Relaxed surfaces of Ti4SiN3 (R-3m)

Miller indices refer to the conventional cell with roughly a = 3.0 Å, c = 67.5 Å. A slab's termination, or an adsorbate's site, needn't be the most stable one. Unless it was free, the lattice is the bulk crystal's, which may come from another functional.

A (01-18) slab (30 N, 10 Si and 40 Ti atoms), relaxed in r2SCAN:
80
Lattice="2.9882 0 0 0 23.539 0 0 0 29.7589" pbc="T T F"
Si 0 7.564 7.545
Ti 1.494 5.42 7.808
N 0 4.07 8.071
Ti 1.494 2.717 8.709
Ti 1.494 9.234 8.911
N 0 1.273 9.02
Ti 1.494 23.456 9.626
Si 1.494 6.896 9.916
N 0 10.251 9.868
N 0 22.012 9.894
Ti 0 4.733 10.157
Ti 1.494 20.662 10.513
N 1.494 3.354 10.596
N 0 19.196 10.806
Ti 1.494 11.066 11.029
Ti 0 1.971 11.103
Ti 0 8.61 11.298
Ti 1.494 17.834 11.4
N 1.494 0.553 11.528
N 0 16.373 11.671
Ti 0 22.657 11.974
Ti 1.494 15.065 12.197
Si 0 6.188 12.341
Si 0 12.851 12.284
N 1.494 9.549 12.412
N 1.494 21.266 12.434
Ti 1.494 3.985 12.572
Ti 0 19.88 12.865
N 0 2.642 13.1
N 1.494 18.423 13.31
Ti 1.494 1.24 13.564
Ti 0 10.415 13.602
Ti 1.494 7.897 13.703
Ti 0 16.97 13.754
N 0 23.35 13.997
N 1.494 15.555 14.183
Ti 1.494 21.917 14.436
Si 1.494 5.455 14.732
Ti 0 14.17 14.685
N 0 8.735 14.879
N 0 20.504 14.879
Si 1.494 12.014 15.027
Ti 0 3.3 15.074
Ti 1.494 19.092 15.323
N 1.494 1.915 15.576
N 0 17.659 15.762
Ti 0 0.5 16.005
Ti 1.494 9.573 16.055
Ti 0 7.055 16.156
Ti 1.494 16.23 16.195
N 1.494 22.585 16.449
N 0 14.828 16.658
Ti 0 21.129 16.894
Ti 1.494 13.485 17.187
N 1.494 7.921 17.347
N 1.494 19.743 17.325
Si 0 11.282 17.417
Si 0 4.618 17.475
Ti 1.494 2.405 17.562
Ti 0 18.351 17.785
N 0 1.097 18.088
N 1.494 16.916 18.231
Ti 1.494 23.175 18.359
Ti 0 8.859 18.461
Ti 1.494 6.404 18.73
Ti 0 15.499 18.656
N 0 21.813 18.953
N 1.494 14.115 19.163
Ti 1.494 20.346 19.245
Ti 0 12.737 19.602
Si 1.494 10.574 19.843
N 0 7.218 19.89
N 0 18.997 19.865
Ti 1.494 17.552 20.133
N 0 16.197 20.739
Ti 1.494 8.236 20.847
Ti 1.494 14.752 21.05
N 0 13.4 21.688
Ti 1.494 12.05 21.951
Si 0 9.906 22.213

A (0 1 -1 11) slab (30 N, 10 Si and 40 Ti atoms), relaxed in r2SCAN with the first 33 atoms held:
80
Lattice="2.9882 0 0 1.4941 24.4233 0 0 0 28.317" pbc="T T F"
Ti 1.494 14.801 11.851
Ti 1.494 24.318 12.119
Ti 1.494 2.41 12.243
N 2.988 13.364 12.181
Ti 1.494 11.927 12.511
N 2.988 10.438 12.82
Ti 2.988 19.615 12.944
Si 1.494 21.809 12.933
Ti 1.494 8.964 13.134
N 1.494 18.204 13.286
N 1.494 0.65 13.373
N 2.988 7.519 13.461
Ti 2.988 16.758 13.612
Si 2.988 3.913 13.813
Ti 1.494 6.108 13.803
N 1.494 15.285 13.927
Ti 2.988 13.796 14.235
Ti 2.988 23.313 14.504
Ti 2.988 1.404 14.628
N 1.494 12.359 14.566
Ti 2.988 10.922 14.896
N 1.494 9.432 15.204
Ti 1.494 18.609 15.329
Si 2.988 20.804 15.318
Ti 2.988 7.959 15.519
N 2.988 17.199 15.67
N 1.494 6.513 15.846
N 1.494 24.068 15.758
Ti 1.494 15.753 15.997
Si 1.494 2.908 16.198
Ti 2.988 5.103 16.187
N 2.988 14.28 16.312
Ti 1.494 12.79 16.62
Ti 2.988 1.793 7.532
Si 1.494 23.759 7.915
Ti 2.988 21.536 8.351
N 1.494 20.167 8.465
N 1.494 2.647 8.552
Ti 2.988 18.749 8.958
N 1.494 17.255 9.121
Ti 2.988 15.832 9.585
N 1.494 14.358 9.724
Ti 1.494 0.819 9.763
Ti 2.988 3.319 9.816
Ti 2.988 12.943 10.223
N 1.494 11.453 10.389
Ti 1.494 20.594 10.611
Si 2.988 22.792 10.559
Ti 2.988 10.038 10.859
N 2.988 19.178 10.911
N 2.988 1.645 10.99
N 1.494 8.559 11.006
Ti 1.494 17.742 11.248
Si 1.494 4.992 11.285
Ti 2.988 7.207 11.421
N 2.988 16.278 11.532
N 2.988 11.366 16.945
Ti 1.494 0.408 16.961
Ti 1.494 22.302 17.019
Ti 1.494 9.928 17.273
N 2.988 8.454 17.593
Ti 2.988 17.517 17.694
Si 1.494 19.752 17.764
Ti 1.494 6.995 17.875
N 1.494 16.175 18.123
N 2.988 5.563 18.224
N 2.988 23.076 18.211
Ti 2.988 14.688 18.272
Si 2.988 1.968 18.525
Ti 1.494 4.15 18.519
N 1.494 13.277 18.741
Ti 2.988 11.792 18.903
Ti 1.494 23.962 19.283
N 1.494 10.378 19.401
Ti 2.988 8.909 19.539
N 1.494 7.49 20.008
Ti 2.988 6.011 20.17
N 1.494 4.599 20.662
Si 1.494 1.059 20.815
Ti 2.988 3.224 20.776

A (01-15) slab (30 N, 10 Si and 40 Ti atoms), relaxed in r2SCAN with the first 53 atoms held:
80
Lattice="2.9882 0 0 1.4941 22.9143 0 0 0 31.5257" pbc="T T F"
N 2.988 8.778 11.717
N 2.988 17.749 11.68
N 1.494 22.721 11.754
Si 1.494 5.494 11.966
Ti 1.494 16.374 12.294
Ti 2.988 3.35 12.433
Ti 2.988 21.329 12.366
Ti 1.494 9.777 12.787
N 2.988 15.028 12.915
N 1.494 19.992 12.988
N 1.494 2.041 13.061
Ti 2.988 7.292 13.189
Ti 1.494 13.719 13.542
Ti 2.988 18.655 13.61
Ti 2.988 0.695 13.681
Si 2.988 11.575 14.009
N 1.494 17.262 14.221
N 1.494 8.291 14.258
N 2.988 22.234 14.296
Si 2.988 5.007 14.507
Ti 2.988 15.887 14.836
Ti 1.494 20.842 14.907
Ti 1.494 2.863 14.975
Ti 2.988 9.29 15.328
N 1.494 14.541 15.456
N 2.988 19.505 15.529
N 2.988 1.554 15.602
Ti 1.494 6.805 15.73
Ti 2.988 13.232 16.084
Ti 1.494 0.208 16.223
Ti 1.494 18.168 16.151
Si 1.494 11.088 16.551
N 2.988 7.804 16.8
N 2.988 16.775 16.763
N 1.494 21.747 16.837
Si 1.494 4.52 17.049
Ti 1.494 15.4 17.377
Ti 2.988 20.354 17.449
Ti 2.988 2.376 17.516
Ti 1.494 8.803 17.87
N 2.988 14.054 17.998
N 1.494 1.067 18.144
N 1.494 19.018 18.071
Ti 2.988 6.318 18.272
Ti 1.494 12.745 18.625
Ti 2.988 17.681 18.693
Ti 1.494 22.636 18.764
Si 2.988 10.601 19.093
N 1.494 7.317 19.342
N 1.494 16.288 19.304
N 2.988 21.26 19.379
Si 2.988 4.033 19.591
Ti 2.988 14.913 19.919
Ti 2.988 4.205 7.541
N 1.494 2.965 7.959
Ti 2.988 1.664 8.739
N 1.494 0.247 9.207
Si 2.988 6.106 9.169
Ti 1.494 3.878 9.949
Ti 1.494 21.878 9.945
N 2.988 20.449 10.385
N 2.988 2.529 10.537
Ti 1.494 7.715 10.801
Ti 1.494 1.188 11.17
Ti 1.494 19.171 11.173
Ti 1.494 19.836 19.886
Ti 2.988 8.324 20.365
N 1.494 13.593 20.537
N 2.988 18.562 20.674
Ti 1.494 5.888 20.816
Ti 2.988 12.277 21.119
Ti 1.494 17.145 21.114
Si 1.494 10.146 21.595
N 2.988 6.789 21.919
N 2.988 15.856 21.878
Ti 1.494 14.441 22.353
Ti 1.494 7.895 22.789
N 2.988 13.157 23.128
Ti 1.494 11.838 23.527
Si 2.988 9.711 23.98

A (0 1 -1 17) slab (30 N, 10 Si and 40 Ti atoms), relaxed in r2SCAN with the first 29 atoms held:
80
Lattice="2.9882 0 0 1.4941 26.8609 0 0 0 24.7641" pbc="T T F"
Ti 2.988 17.232 10.445
Si 1.494 3.143 10.531
Ti 2.988 14.206 10.532
N 1.494 15.726 10.494
N 1.494 12.733 10.602
N 1.494 9.74 10.711
Ti 2.988 11.26 10.672
Si 1.494 22.323 10.674
N 1.494 6.753 10.824
Ti 2.988 8.234 10.759
Ti 1.494 0.529 10.887
Ti 2.988 5.305 10.91
N 2.988 25.457 11.686
N 2.988 17.3 12.549
Ti 1.494 18.749 12.463
Ti 2.988 23.524 12.486
Ti 1.494 15.819 12.613
Si 2.988 1.73 12.699
Ti 1.494 12.793 12.701
N 2.988 14.314 12.662
Ti 1.494 9.847 12.84
N 2.988 11.32 12.77
Si 2.988 20.91 12.842
Ti 1.494 6.821 12.927
N 2.988 8.327 12.879
N 2.988 5.34 12.992
Ti 1.494 3.892 13.078
Ti 1.494 25.977 13.055
N 1.494 24.044 13.854
N 1.494 1.276 7.483
N 2.988 20.113 8.145
Si 2.988 4.623 8.297
N 2.988 17.119 8.28
Ti 1.494 21.482 8.272
Si 2.988 23.767 8.3
Ti 2.988 26.401 8.268
Ti 2.988 1.979 8.441
N 2.988 14.157 8.368
Ti 1.494 18.626 8.378
N 2.988 11.17 8.498
Ti 1.494 15.633 8.493
N 2.988 8.2 8.593
Ti 1.494 12.664 8.602
Ti 1.494 9.695 8.709
Ti 1.494 6.803 8.774
N 2.988 0.015 9.517
Ti 2.988 20.149 10.333
Ti 1.494 24.894 10.344
N 1.494 18.701 10.379
Ti 2.988 17.345 14.622
N 1.494 15.886 14.721
Ti 1.494 22.136 14.68
N 1.494 12.895 14.829
Ti 2.988 14.419 14.77
Si 1.494 0.311 14.879
N 1.494 9.911 14.937
Ti 2.988 11.369 14.879
Ti 2.988 8.438 15.007
Si 1.494 19.493 15.029
Ti 2.988 5.428 15.079
N 1.494 6.922 15.061
Ti 2.988 2.488 15.204
N 1.494 3.947 15.157
Ti 2.988 24.593 15.215
N 2.988 22.674 16.057
Ti 1.494 12.955 16.827
Ti 1.494 15.846 16.767
Ti 2.988 20.696 16.817
Ti 1.494 9.982 16.942
N 2.988 14.45 16.945
N 2.988 11.476 17.044
Ti 1.494 7.012 17.054
Si 1.494 25.764 17.134
Ti 1.494 4.03 17.152
N 2.988 8.49 17.176
Si 2.988 18.068 17.236
Ti 1.494 1.172 17.28
N 2.988 5.527 17.257
Ti 1.494 23.102 17.341
N 2.988 2.539 17.393
